Relaxed point defects in BaHoCuS3 (Cmcm)

Each is one defect in a periodic cell, named by the atoms that it adds and removes. Nearby atoms may have rearranged, and its site needn't be the most stable one. Unless it was free, the lattice is the bulk crystal's, which may come from another functional.

Ba in place of one Cu atom (Ba11Cu9Ho10S30, charge +1), relaxed in r2SCAN:
60
Lattice="0 0 10.1772 -9.9874 -6.7629 0 9.9874 -6.7629 0" pbc="T T T"
S -0.002 -4.783 0.302
S -1.988 -11.74 0.621
S 1.994 -11.739 0.622
S -3.978 -4.994 0.609
S 3.983 -4.994 0.609
Ba -4.088 -10.207 2.543
Ba 0.001 -10.174 2.542
Ba 4.099 -10.208 2.54
S -2.383 -7.848 2.541
S 2.39 -7.849 2.541
S -6.028 -7.594 2.543
S 6.033 -7.592 2.542
Ba 0.003 -6.435 2.543
Cu -8.006 -6.302 2.542
Cu -4.054 -6.278 2.542
Cu 4.058 -6.276 2.543
Cu 8.009 -6.301 2.541
Ba -2.003 -3.187 2.541
Ba 2.004 -3.187 2.544
S 0.002 -0.83 2.542
S -1.989 -11.739 4.462
S 1.994 -11.739 4.462
S -3.979 -4.994 4.476
S 3.982 -4.991 4.475
S 0.001 -4.782 4.781
Ho 0.002 -13.518 5.1
Ho -6.031 -6.752 5.097
Ho 6.036 -6.752 5.096
Ho -2.15 -6.806 5.182
Ho 2.152 -6.805 5.184
S 0.003 -8.459 5.643
S 4.056 -8.556 5.749
S -1.999 -1.739 5.723
S 2.005 -1.739 5.725
S -4.051 -8.558 5.751
S 0.002 -12.642 7.63
Ba -1.992 -10.238 7.633
Ba 1.996 -10.239 7.626
Cu -7.976 -7.173 7.631
Cu -4.023 -7.217 7.631
Cu 0.003 -7.23 7.629
Cu 4.029 -7.214 7.628
Cu 7.979 -7.173 7.628
S -5.99 -5.862 7.631
S -2.016 -5.919 7.629
S 2.02 -5.917 7.63
S 5.995 -5.859 7.63
Ba -3.958 -3.468 7.629
Ba 3.963 -3.466 7.631
Ba 0.001 -3.416 7.63
S -4.051 -8.556 9.512
S 4.056 -8.556 9.508
S -2.001 -1.739 9.535
S 2.004 -1.739 9.538
S 0.003 -8.459 9.615
Ho -2.146 -6.803 10.077
Ho 2.155 -6.808 10.077
Ho 0.002 -13.518 10.161
Ho -6.03 -6.753 10.165
Ho 6.037 -6.752 10.164

Ho in place of one S atom (Ba10Cu10Ho11S29, charge +1, atomic moments summing to 1.3 μB), loosely relaxed in r2SCAN:
60
Lattice="0 0 10.1772 -9.9874 -6.7629 0 9.9874 -6.7629 0" pbc="T T T"
Ho -5.925 -6.818 0.03
Ho 5.936 -6.814 0.032
Ho -1.986 -6.716 0.057
Ho 1.992 -6.714 0.056
S 2.099 -11.855 0.548
S -2.092 -11.842 0.559
S -3.949 -5.016 0.721
S 3.956 -5.014 0.721
S 0.002 -5.009 0.752
Ba 0.015 -10.042 1.516
Ba -3.999 -10.02 2.562
Ba 4.005 -10.014 2.561
S -6.021 -7.549 2.615
S 6.023 -7.55 2.612
Cu -4.003 -6.297 2.625
Cu 3.998 -6.301 2.624
Cu -8.032 -6.197 2.583
Cu 8.031 -6.2 2.582
Ba -1.985 -3.228 2.595
Ba 1.99 -3.232 2.6
S 0.001 -0.768 2.585
S -1.863 -7.764 2.74
S 1.867 -7.761 2.733
Cu 0 -6.342 2.678
S -1.886 -11.539 4.48
S 1.863 -11.516 4.464
S -4.043 -4.906 4.479
S 0.002 -4.896 4.505
S 4.038 -4.917 4.483
Ho -0.032 -9.449 4.613
Ho -0.002 -13.473 5.141
Ho -5.977 -6.733 5.157
Ho 5.977 -6.734 5.156
Ho -2.079 -6.553 5.18
Ho 2.075 -6.575 5.183
S -1.99 -1.701 5.735
S 1.993 -1.694 5.734
S -4 -8.469 5.755
S 4.015 -8.476 5.755
Cu -0.019 -7.703 6.954
Ba 0.006 -3.474 7.614
Ba -4.004 -3.437 7.637
Ba 3.999 -3.442 7.63
S 0.003 -12.655 7.686
Ba -2.066 -10.262 7.738
Ba 2.075 -10.247 7.71
Cu -7.972 -7.188 7.675
Cu -3.971 -7.211 7.701
Cu 3.975 -7.214 7.699
Cu 7.979 -7.19 7.673
S -5.961 -5.901 7.686
S -2.012 -5.875 7.714
S 2.016 -5.881 7.712
S 5.963 -5.904 7.687
S 0.001 -8.384 9.257
S -3.947 -8.549 9.625
S 3.951 -8.546 9.628
S -2.016 -1.805 9.566
S 2.022 -1.806 9.565
Ho 0.005 -0.118 10.158

Ho in place of one S atom (Ba10Cu10Ho11S29, charge +3), loosely relaxed in r2SCAN:
60
Lattice="0 0 10.1772 -9.9874 -6.7629 0 9.9874 -6.7629 0" pbc="T T T"
Ho -5.924 -6.822 0.026
Ho 5.926 -6.825 0.023
Ho -1.978 -6.732 0.07
Ho 1.977 -6.734 0.068
S -2.106 -11.857 0.539
S 2.107 -11.857 0.542
S -3.931 -5.031 0.716
S 3.931 -5.032 0.711
S 0.001 -5.031 0.756
Ba -0.002 -10.128 1.51
Ba -4.011 -10.013 2.53
Ba 4.012 -10.017 2.532
S -6.03 -7.532 2.619
S 6.03 -7.531 2.616
Cu -4.02 -6.287 2.626
Cu 4.031 -6.278 2.624
Cu -8.032 -6.19 2.587
Cu 8.031 -6.19 2.583
Ba -1.967 -3.211 2.569
Ba 1.969 -3.211 2.568
S 0 -0.736 2.576
Cu 0 -6.339 2.69
S -1.824 -7.799 2.786
S 1.818 -7.806 2.784
S -1.809 -11.428 4.442
S 1.806 -11.428 4.447
S -4.041 -4.902 4.483
S 0.002 -4.914 4.525
S 4.043 -4.901 4.482
Ho 0.006 -9.385 4.573
Ho 0 -13.468 5.133
Ho -5.955 -6.776 5.168
Ho 5.958 -6.773 5.168
Ho -2.11 -6.514 5.168
Ho 2.114 -6.516 5.163
S -1.989 -1.679 5.717
S 1.992 -1.682 5.721
S -3.962 -8.473 5.757
S 3.967 -8.473 5.751
Cu 0.008 -7.655 7.003
Ba -0.008 -3.471 7.618
S 0 -12.614 7.668
Cu -7.983 -7.179 7.66
Cu -3.975 -7.221 7.703
Cu 3.975 -7.223 7.696
Cu 7.985 -7.18 7.658
S -5.95 -5.906 7.678
S -1.964 -5.943 7.708
S 1.964 -5.945 7.704
S 5.951 -5.907 7.677
Ba -3.967 -3.458 7.664
Ba 3.983 -3.457 7.666
Ba -2.115 -10.277 7.801
Ba 2.109 -10.277 7.797
S -0.001 -8.432 9.276
S -2.015 -1.802 9.547
S 2.016 -1.803 9.548
S -3.95 -8.552 9.635
S 3.95 -8.554 9.629
Ho 0.001 -0.134 10.135

Ho in place of one S atom (Ba10Cu10Ho11S29, charge +5), loosely relaxed in r2SCAN:
60
Lattice="0 0 10.1772 -9.9874 -6.7629 0 9.9874 -6.7629 0" pbc="T T T"
Ho -6.009 -6.755 0.003
Ho 6.011 -6.756 0.003
Ho -2.052 -6.679 0.073
Ho 2.055 -6.678 0.073
S -2.001 -11.775 0.61
S 2.005 -11.771 0.604
S -4.017 -4.961 0.629
S 0.001 -5.01 0.642
S 4.021 -4.96 0.629
Ba 0 -9.954 1.949
S 0.001 -0.848 2.433
Ba -3.994 -9.977 2.528
Ba 3.998 -9.98 2.526
Cu -8.03 -6.321 2.5
Cu -4.026 -6.259 2.542
Cu 4.025 -6.259 2.543
Cu 8.028 -6.325 2.502
Ba -2 -3.271 2.455
Ba 2 -3.27 2.453
S -6.031 -7.562 2.564
S -1.992 -7.6 2.621
S 1.993 -7.603 2.621
S 6.029 -7.562 2.564
Cu 0.002 -6.325 2.591
S -1.887 -11.72 4.37
S 1.885 -11.713 4.37
S -4.092 -4.911 4.443
S 4.093 -4.913 4.445
S 0.001 -5 4.501
Ho -2.173 -6.497 5.037
Ho 2.173 -6.497 5.035
Ho 0.001 -0.351 4.991
Ho 5.924 -6.851 5.118
Ho -5.923 -6.847 5.118
Ho -0.004 -10.619 5.542
S -2.039 -1.809 5.716
S 2.043 -1.807 5.717
S -3.847 -8.536 5.756
S 3.854 -8.535 5.757
S 0.001 -12.466 7.406
Cu -7.973 -7.177 7.572
Cu 7.975 -7.176 7.57
S -2.001 -5.958 7.63
S 2.006 -5.964 7.63
S -5.964 -5.929 7.612
S 5.965 -5.93 7.613
Cu -4.025 -7.255 7.67
Cu 4.031 -7.259 7.675
Ba -3.969 -3.474 7.665
Ba 0.002 -3.494 7.678
Ba 3.972 -3.472 7.667
Cu 0.003 -6.938 7.836
Ba -2.288 -10.246 8.146
Ba 2.285 -10.239 8.134
S -0.001 -8.525 9.397
S -1.969 -1.722 9.475
S 1.971 -1.721 9.476
S -4.051 -8.469 9.664
S 4.053 -8.476 9.67
Ho 0.001 -0.021 10.084

Ho in place of one S atom (Ba10Cu10Ho11S29, charge -1), relaxed in r2SCAN:
60
Lattice="0 0 10.1772 -9.9874 -6.7629 0 9.9874 -6.7629 0" pbc="T T T"
Ho -5.917 -6.812 0.043
Ho -1.97 -6.703 0.03
Ho 1.991 -6.702 0.043
Ho 0.001 -0.103 0.01
Ho 5.932 -6.811 0.054
S -2.091 -11.84 0.598
S 2.107 -11.85 0.562
S -3.945 -5.004 0.74
S 0.005 -4.994 0.774
S 3.968 -5.014 0.756
Ba 0.025 -9.952 1.369
Ba -3.991 -10.027 2.568
Ba 3.993 -10.025 2.586
S 5.999 -7.582 2.623
S -6.011 -7.547 2.621
Cu -3.976 -6.31 2.634
Cu 3.945 -6.335 2.645
Cu -8.043 -6.195 2.589
Cu 8.001 -6.234 2.603
Ba -1.972 -3.251 2.627
Ba 1.991 -3.25 2.624
S 0 -0.775 2.604
S -1.85 -7.773 2.725
S 1.855 -7.77 2.742
Cu 0.003 -6.34 2.686
S -1.916 -11.572 4.49
S 1.864 -11.531 4.464
Ho -0.063 -9.44 4.462
S -4.028 -4.922 4.487
S 0.009 -4.886 4.515
S 4.037 -4.92 4.481
Ho -0.008 -13.457 5.153
Ho -5.981 -6.719 5.159
Ho 5.994 -6.71 5.156
Ho -2.041 -6.582 5.222
Ho 2.058 -6.569 5.242
S 1.988 -1.697 5.748
S -4.009 -8.463 5.771
S 4.015 -8.469 5.769
S -1.986 -1.709 5.753
Cu -0.07 -8.106 6.721
Ba 0.015 -3.451 7.634
Ba 4.035 -3.382 7.63
S 0.006 -12.668 7.708
Ba -2.101 -10.296 7.725
Ba 2.083 -10.249 7.659
Cu -7.969 -7.183 7.683
Cu -3.939 -7.175 7.706
Cu 3.956 -7.201 7.713
Cu 7.984 -7.189 7.687
S -5.959 -5.904 7.698
S 5.96 -5.93 7.701
S -2.064 -5.778 7.724
S 2.117 -5.762 7.742
Ba -4.031 -3.389 7.652
S 0.018 -8.307 9.115
S -3.932 -8.534 9.624
S 3.935 -8.546 9.632
S -2.014 -1.802 9.582
S 2.032 -1.794 9.581

Ho in place of one S atom (Ba10Cu10Ho11S29, charge +2, atomic moments summing to 0.7 μB), loosely relaxed in r2SCAN:
60
Lattice="0 0 10.1772 -9.9874 -6.7629 0 9.9874 -6.7629 0" pbc="T T T"
Ho -5.927 -6.815 0.029
Ho 5.932 -6.818 0.026
Ho -1.985 -6.721 0.065
Ho 1.986 -6.722 0.063
S 2.094 -11.85 0.549
S -2.093 -11.848 0.548
S -3.949 -5.019 0.715
S 3.952 -5.019 0.708
S 0.001 -5.019 0.75
Ba 0.002 -10.055 1.518
Ba -4 -10.01 2.535
Ba 4.002 -10.011 2.539
S -6.022 -7.542 2.616
S 6.023 -7.542 2.613
Cu -4.018 -6.283 2.625
Cu 4.027 -6.274 2.622
Cu -8.033 -6.2 2.576
Cu 8.031 -6.202 2.574
Ba -1.985 -3.221 2.571
Ba 1.987 -3.221 2.569
S 0.001 -0.763 2.584
Cu 0.001 -6.341 2.678
S -1.851 -7.769 2.758
S 1.854 -7.768 2.754
S -1.862 -11.52 4.46
S 1.852 -11.513 4.463
S -4.04 -4.901 4.481
S 0.001 -4.877 4.494
S 4.041 -4.9 4.48
Ho -0.009 -9.507 4.652
Ho 0 -13.497 5.143
Ho -5.959 -6.754 5.161
Ho 5.964 -6.75 5.158
Ho -2.07 -6.526 5.16
Ho 2.073 -6.529 5.156
S 3.96 -8.468 5.744
S -2.003 -1.697 5.729
S 2.006 -1.695 5.731
S -3.957 -8.469 5.752
Cu 0.001 -7.611 7.001
Ba 0.003 -3.474 7.631
S 0.001 -12.655 7.68
Cu -7.977 -7.191 7.67
Cu -3.973 -7.216 7.698
Cu 3.973 -7.22 7.693
Cu 7.981 -7.193 7.669
S -5.958 -5.906 7.681
S -1.991 -5.907 7.706
S 1.991 -5.91 7.703
S 5.959 -5.91 7.679
Ba -4.005 -3.45 7.66
Ba 4.003 -3.454 7.659
Ba -2.073 -10.27 7.776
Ba 2.076 -10.269 7.768
S -0.001 -8.394 9.27
S -3.947 -8.545 9.628
S 3.946 -8.545 9.625
S -2.019 -1.806 9.561
S 2.023 -1.805 9.562
Ho 0.002 -0.122 10.154

Ho in place of one S atom (Ba10Cu10Ho11S29, charge +4, atomic moments summing to 0.5 μB), relaxed in r2SCAN:
60
Lattice="0 0 10.1772 -9.9874 -6.7629 0 9.9874 -6.7629 0" pbc="T T T"
Ho -6.001 -6.74 0.002
Ho 6.002 -6.742 0.002
Ho -2.031 -6.673 0.063
Ho 2.032 -6.673 0.064
S -2.009 -11.758 0.595
S 2.01 -11.755 0.593
S -4.005 -4.956 0.645
S 4.007 -4.956 0.644
S 0.001 -4.988 0.658
Ba -0.001 -9.948 1.976
S 0.001 -0.829 2.431
Ba -4.026 -9.984 2.545
Ba 4.029 -9.987 2.542
Cu -8.031 -6.298 2.494
Cu 8.03 -6.299 2.494
Ba -1.994 -3.274 2.498
Ba 1.994 -3.274 2.498
S -6.03 -7.551 2.565
S -1.989 -7.621 2.598
S 1.988 -7.625 2.599
S 6.03 -7.549 2.564
Cu -3.991 -6.283 2.553
Cu 0 -6.331 2.593
Cu 3.991 -6.283 2.555
S -1.891 -11.694 4.37
S 1.891 -11.693 4.373
S -4.025 -4.953 4.464
S 0.001 -5.003 4.495
S 4.025 -4.955 4.467
Ho 0.001 -0.305 4.994
Ho -5.916 -6.817 5.12
Ho 5.917 -6.819 5.12
Ho -2.104 -6.613 5.061
Ho 2.105 -6.614 5.06
Ho -0.002 -10.528 5.522
S -2.027 -1.781 5.714
S 2.03 -1.78 5.714
S -3.926 -8.543 5.76
S 3.931 -8.544 5.758
S -0.001 -12.437 7.401
Cu -7.962 -7.168 7.575
Cu 0.002 -7.185 7.644
Cu 7.967 -7.165 7.573
S -1.969 -5.989 7.634
S 1.975 -5.996 7.636
S -5.969 -5.9 7.618
S 5.971 -5.901 7.618
Ba -3.954 -3.49 7.649
Ba 3.958 -3.489 7.648
Cu -4.019 -7.236 7.673
Cu 4.031 -7.247 7.677
Ba 0.002 -3.521 7.673
Ba -2.253 -10.194 8.12
Ba 2.254 -10.186 8.108
S -0.001 -8.492 9.493
S -1.967 -1.709 9.474
S 1.969 -1.71 9.474
S -4.058 -8.467 9.66
S 4.058 -8.475 9.666
Ho 0.001 -0.003 10.071

Ho in place of one Ba atom (Ba9Cu10Ho11S30, charge +1), loosely relaxed in r2SCAN:
60
Lattice="0 0 10.1772 -9.9874 -6.7629 0 9.9874 -6.7629 0" pbc="T T T"
Ho 0 -13.513 0.02
Ho -5.983 -6.752 0.002
Ho 5.983 -6.754 0.001
S 0.001 -5.014 0.634
S -1.886 -11.598 0.713
S 1.889 -11.602 0.721
S -3.982 -4.994 0.662
S 3.983 -4.995 0.661
Ho 0.001 -9.81 1.643
S -1.87 -7.841 2.48
S 1.871 -7.84 2.478
S -6.014 -7.604 2.538
S 6.017 -7.601 2.537
Cu -3.977 -6.376 2.516
Cu 0.001 -6.413 2.505
Cu 3.978 -6.377 2.516
Cu -8.037 -6.265 2.579
Cu 8.037 -6.253 2.575
Ba -1.972 -3.274 2.573
Ba 1.973 -3.273 2.572
S -0.002 -0.842 2.56
Ba -3.997 -10.073 2.651
Ba 3.996 -10.072 2.654
S -3.937 -5.062 4.418
S 0 -5.064 4.4
S 3.937 -5.061 4.417
S -1.998 -11.721 4.484
S 1.998 -11.722 4.484
Ho -0.001 -13.449 5.091
Ho -1.973 -6.828 5.064
Ho 1.973 -6.827 5.063
Ho -6.017 -6.746 5.091
Ho 6.018 -6.743 5.089
S 0.001 -8.558 5.747
S -4.017 -8.536 5.715
S 4.018 -8.535 5.712
S -1.987 -1.744 5.742
S 1.988 -1.745 5.743
Ba 2.014 -10.237 7.548
Ba -2.013 -10.238 7.553
Cu -3.994 -7.211 7.624
Cu 0 -7.184 7.582
Cu 3.995 -7.212 7.621
S -5.977 -5.869 7.647
S -1.986 -5.911 7.612
S 1.987 -5.911 7.611
S 5.976 -5.869 7.647
Ba -3.971 -3.444 7.627
Ba 0.001 -3.439 7.632
Ba 3.969 -3.444 7.63
S 0 -12.638 7.663
Cu -7.976 -7.176 7.656
Cu 7.977 -7.176 7.656
S 0 -8.557 9.512
S -4.019 -8.504 9.546
S 4.018 -8.506 9.542
S -1.995 -1.72 9.576
S 1.994 -1.719 9.576
Ho -2.04 -6.718 10.164
Ho 2.04 -6.718 10.162

Ho in place of one Cu atom (Ba10Cu9Ho11S30, charge +2), relaxed in r2SCAN:
60
Lattice="0 0 10.1772 -9.9874 -6.7629 0 9.9874 -6.7629 0" pbc="T T T"
S -1.993 -11.748 0.622
S 1.999 -11.748 0.624
S -3.995 -4.982 0.617
S 4.001 -4.984 0.614
S 0 -4.936 0.553
Ba 0.003 -10.239 2.542
Ba -4.035 -10.139 2.543
Ba 4.041 -10.137 2.541
S -2.184 -7.708 2.542
S 2.189 -7.707 2.541
S -5.982 -7.599 2.543
S 5.989 -7.596 2.541
Ho 0.002 -6.46 2.543
Cu -7.978 -6.315 2.542
Cu -4.047 -6.262 2.542
Cu 4.05 -6.26 2.541
Cu 7.984 -6.312 2.539
Ba -2.034 -3.174 2.543
Ba 2.038 -3.176 2.541
S 0.002 -0.833 2.542
S -1.994 -11.749 4.459
S 1.999 -11.75 4.46
S -3.997 -4.984 4.469
S 4 -4.981 4.468
S 0.003 -4.936 4.531
Ho -6.032 -6.753 5.095
Ho 6.036 -6.751 5.093
Ho 0.002 -0.006 5.097
Ho -2.154 -6.795 5.2
Ho 2.156 -6.792 5.199
S -4.029 -8.552 5.74
S 4.034 -8.55 5.738
S 0.004 -8.442 5.653
S -1.992 -1.769 5.713
S 1.998 -1.769 5.717
S 0.002 -12.664 7.63
Ba -1.984 -10.255 7.634
Ba 1.987 -10.255 7.626
Cu -7.987 -7.204 7.631
Cu -4.009 -7.218 7.632
Cu 0.002 -7.198 7.626
Cu 4.013 -7.216 7.629
Cu 7.993 -7.207 7.629
S -5.997 -5.89 7.631
S -1.999 -5.867 7.629
S 2.003 -5.866 7.63
S 6.001 -5.891 7.629
Ba -3.984 -3.46 7.63
Ba 3.991 -3.46 7.632
Ba 0.001 -3.404 7.631
S -4.029 -8.551 9.524
S 4.033 -8.551 9.521
S -1.993 -1.768 9.545
S 1.997 -1.768 9.546
S 0.002 -8.441 9.602
Ho -2.151 -6.793 10.061
Ho 2.157 -6.795 10.061
Ho -6.031 -6.752 10.168
Ho 6.037 -6.752 10.167
Ho 0.003 -0.005 10.163

Cu in place of one S atom (Ba10Cu11Ho10S29, charge +1), loosely relaxed in r2SCAN:
60
Lattice="0 0 10.1772 -9.9874 -6.7629 0 9.9874 -6.7629 0" pbc="T T T"
Ho -1.997 -6.767 0.018
Ho 1.997 -6.769 0.019
S -2.009 -11.781 0.603
S 2.009 -11.779 0.605
S -3.986 -5.012 0.632
S 0.003 -5.021 0.642
S 3.984 -5.011 0.629
Ba 0.001 -10.108 2.351
Ba -3.993 -10.053 2.529
Ba 3.995 -10.053 2.527
S -5.998 -7.614 2.55
S 6 -7.613 2.549
Cu -3.978 -6.315 2.544
Cu 3.979 -6.316 2.542
Ba -1.975 -3.284 2.515
Ba 1.977 -3.283 2.514
S 0.002 -0.846 2.54
S -1.978 -7.642 2.585
S 1.977 -7.648 2.586
Cu -7.989 -6.301 2.55
Cu 0 -6.324 2.595
Cu 7.992 -6.299 2.551
S -4.02 -4.963 4.445
S 4.023 -4.962 4.443
S -1.968 -11.712 4.455
S 1.971 -11.713 4.456
S -0.001 -4.99 4.49
Ho 0.002 -13.511 5.083
Ho -6.025 -6.768 5.095
Ho 6.025 -6.767 5.095
Ho -2.101 -6.648 5.065
Ho 2.104 -6.647 5.064
Cu 0.003 -8.659 5.6
S -3.975 -8.515 5.727
S 3.976 -8.517 5.725
S -1.993 -1.764 5.712
S 1.995 -1.764 5.714
S 0.001 -12.646 7.628
Cu -7.994 -7.208 7.63
Cu -3.994 -7.215 7.644
Cu 0.001 -7.207 7.564
Cu 3.993 -7.217 7.646
Cu 7.999 -7.211 7.629
S -5.984 -5.904 7.634
S -1.971 -5.934 7.625
S 1.973 -5.937 7.629
S 5.987 -5.908 7.634
Ba -3.984 -3.465 7.633
Ba -0.002 -3.466 7.618
Ba 3.985 -3.467 7.63
Ba -2.054 -10.265 7.731
Ba 2.056 -10.266 7.731
S 0.002 -8.533 9.475
S -1.996 -1.783 9.537
S 1.998 -1.784 9.536
S -4 -8.539 9.557
S 3.997 -8.541 9.559
Ho -5.989 -6.78 10.175
Ho 5.989 -6.782 10.174
Ho 0.001 -0.033 10.159

Cu in place of one Ba atom (Ba9Cu11Ho10S30, charge -1), loosely relaxed in r2SCAN:
60
Lattice="0 0 10.1772 -9.9874 -6.7629 0 9.9874 -6.7629 0" pbc="T T T"
Ho -5.996 -6.772 0.01
Ho 5.996 -6.771 0.01
Ho 0 -0.075 0.014
Ho -2.019 -6.736 0.051
Ho 2.019 -6.735 0.052
Cu 0 -10.562 0.386
S -1.933 -11.752 0.623
S 1.934 -11.752 0.623
S 0.001 -4.956 0.622
S -4.044 -4.98 0.656
S 4.044 -4.979 0.656
S -5.986 -7.641 2.543
S 5.988 -7.64 2.543
Ba -3.793 -10.031 2.593
Ba 3.795 -10.03 2.59
S -1.954 -7.58 2.559
S 1.954 -7.58 2.559
Cu -8.033 -6.305 2.555
Cu -3.969 -6.32 2.568
Cu 0 -6.252 2.553
Cu 3.97 -6.318 2.569
Cu 8.035 -6.305 2.555
Ba -2.034 -3.305 2.572
Ba 2.034 -3.305 2.573
S 0.001 -0.908 2.552
S -2.005 -11.801 4.493
S 2.006 -11.8 4.491
S -4.025 -4.981 4.471
S 0 -4.952 4.486
S 4.025 -4.98 4.475
Ho 0.001 -13.492 5.07
Ho -6.007 -6.76 5.081
Ho -1.985 -6.753 5.083
Ho 1.986 -6.753 5.084
Ho 6.008 -6.76 5.082
S -3.987 -8.53 5.728
S 3.989 -8.529 5.728
S -2.003 -1.78 5.728
S 2.004 -1.78 5.725
S 0.001 -8.489 5.762
Ba -1.985 -10.236 7.542
Ba 1.986 -10.235 7.542
S -0.001 -12.683 7.647
Cu -7.996 -7.227 7.643
Cu -3.985 -7.215 7.643
Cu 0 -7.185 7.641
Cu 3.986 -7.214 7.643
Cu 7.994 -7.226 7.643
S -5.995 -5.909 7.644
S 5.994 -5.907 7.646
Ba -3.997 -3.471 7.628
Ba 0.002 -3.474 7.612
Ba 3.992 -3.472 7.626
S -2.001 -5.888 7.662
S 2.002 -5.889 7.663
S -2.012 -1.798 9.55
S -3.986 -8.533 9.551
S 0 -8.526 9.579
S 3.986 -8.532 9.551
S 2.01 -1.798 9.552

Cu in place of one Ho atom (Ba10Cu11Ho9S30, charge -2), loosely relaxed in r2SCAN:
60
Lattice="0 0 10.1772 -9.9874 -6.7629 0 9.9874 -6.7629 0" pbc="T T T"
Ho -5.975 -6.756 -0.001
Cu -8.958 -6.987 0.514
S -2.194 -11.661 0.631
S 2.127 -11.712 0.624
S -0.012 -4.989 0.625
S 3.927 -5.01 0.632
S -3.969 -5.004 0.651
Ba -0.04 -10.219 2.337
Ba -4.04 -10.085 2.543
S -1.99 -7.664 2.542
S 1.942 -7.681 2.529
S 5.937 -7.633 2.532
Cu -0.018 -6.331 2.529
Cu 3.918 -6.347 2.521
Cu 7.898 -6.284 2.497
Ba -1.987 -3.208 2.454
Ba 1.953 -3.232 2.514
S -0.05 -0.76 2.462
Ba 4 -10.065 2.562
S -5.965 -7.628 2.564
Cu -7.877 -6.291 2.643
Cu -3.961 -6.322 2.551
S -2.037 -11.745 4.448
S -0.025 -4.986 4.42
S 3.946 -5.008 4.425
S 2 -11.729 4.482
S -3.989 -4.996 4.45
Ho -5.996 -6.769 5.103
Ho -1.992 -6.763 5.086
Ho 1.949 -6.76 5.073
Ho 5.978 -6.76 5.065
Ho 9.958 -6.748 5.102
S -3.985 -8.531 5.731
S -0.022 -8.528 5.733
S 3.945 -8.517 5.706
S -2.024 -1.767 5.679
S 1.995 -1.773 5.708
Ba 1.93 -10.302 7.649
Cu -8.002 -7.202 7.647
Cu -3.97 -7.209 7.63
Cu -0.02 -7.188 7.622
Cu 3.918 -7.179 7.607
Cu 7.963 -7.223 7.649
S -5.987 -5.904 7.631
S -1.998 -5.86 7.628
S 5.945 -5.901 7.599
S 1.943 -5.84 7.616
Ba 3.991 -3.45 7.619
Ba -4.036 -3.436 7.591
S -0.018 -12.739 7.65
Ba -1.973 -10.326 7.708
Ba -0.043 -3.314 7.793
S -3.971 -8.516 9.532
S -0.017 -8.522 9.533
S 3.923 -8.515 9.502
S -2.185 -1.86 9.501
S 2.117 -1.822 9.555
Ho -2.007 -6.759 10.173
Ho 1.99 -6.761 10.161
Ho 6.034 -6.766 10.152

Cu in place of one Ho atom (Ba10Cu11Ho9S30, charge -1, atomic moments summing to 0.9 μB), loosely relaxed in r2SCAN:
60
Lattice="0 0 10.1772 -9.9874 -6.7629 0 9.9874 -6.7629 0" pbc="T T T"
Ho -5.948 -6.76 0.011
Cu -8.99 -7.008 0.456
S -2.183 -11.665 0.628
S 2.081 -11.744 0.637
S -0.012 -4.99 0.625
S 3.932 -5.002 0.629
S -3.986 -4.995 0.651
Ba -0.045 -10.175 2.37
S -0.018 -0.746 2.438
Ba -4.034 -10.085 2.543
S 1.952 -7.663 2.531
S -2 -7.649 2.542
S 5.966 -7.617 2.526
Cu -0.023 -6.328 2.533
Cu 3.938 -6.335 2.523
Cu 7.961 -6.283 2.469
Ba 1.955 -3.276 2.542
Ba -1.985 -3.229 2.457
Ba 3.997 -10.048 2.567
S -5.975 -7.632 2.57
Cu -7.877 -6.284 2.622
Cu -3.978 -6.313 2.553
S -2.026 -11.759 4.438
S -0.027 -4.984 4.428
S 3.949 -5.003 4.436
S 1.999 -11.736 4.481
S -3.998 -4.987 4.454
Ho -0.026 -13.5 5.098
Ho -5.988 -6.76 5.11
Ho -1.998 -6.761 5.087
Ho 1.948 -6.764 5.077
Ho 5.972 -6.758 5.064
S -3.995 -8.53 5.728
S -0.028 -8.534 5.732
S 3.951 -8.519 5.703
S -2.015 -1.756 5.669
S 1.986 -1.757 5.733
S -0.025 -12.729 7.649
Ba 1.943 -10.277 7.637
Cu -3.987 -7.211 7.634
Cu -0.023 -7.189 7.623
Cu 3.94 -7.191 7.616
Cu 7.99 -7.225 7.648
S -2.01 -5.87 7.63
S 1.953 -5.858 7.619
S 5.962 -5.907 7.596
Ba 4.008 -3.472 7.602
Ba -4.049 -3.442 7.595
Ba -1.995 -10.298 7.697
Cu -8.048 -7.199 7.688
S -6.012 -5.913 7.652
Ba -0.055 -3.359 7.758
S -3.987 -8.52 9.538
S -0.018 -8.524 9.533
S 3.929 -8.526 9.513
S -2.165 -1.847 9.496
S 2.103 -1.836 9.548
Ho 6.031 -6.76 10.147
Ho -2.005 -6.76 10.174
Ho 1.992 -6.761 10.164
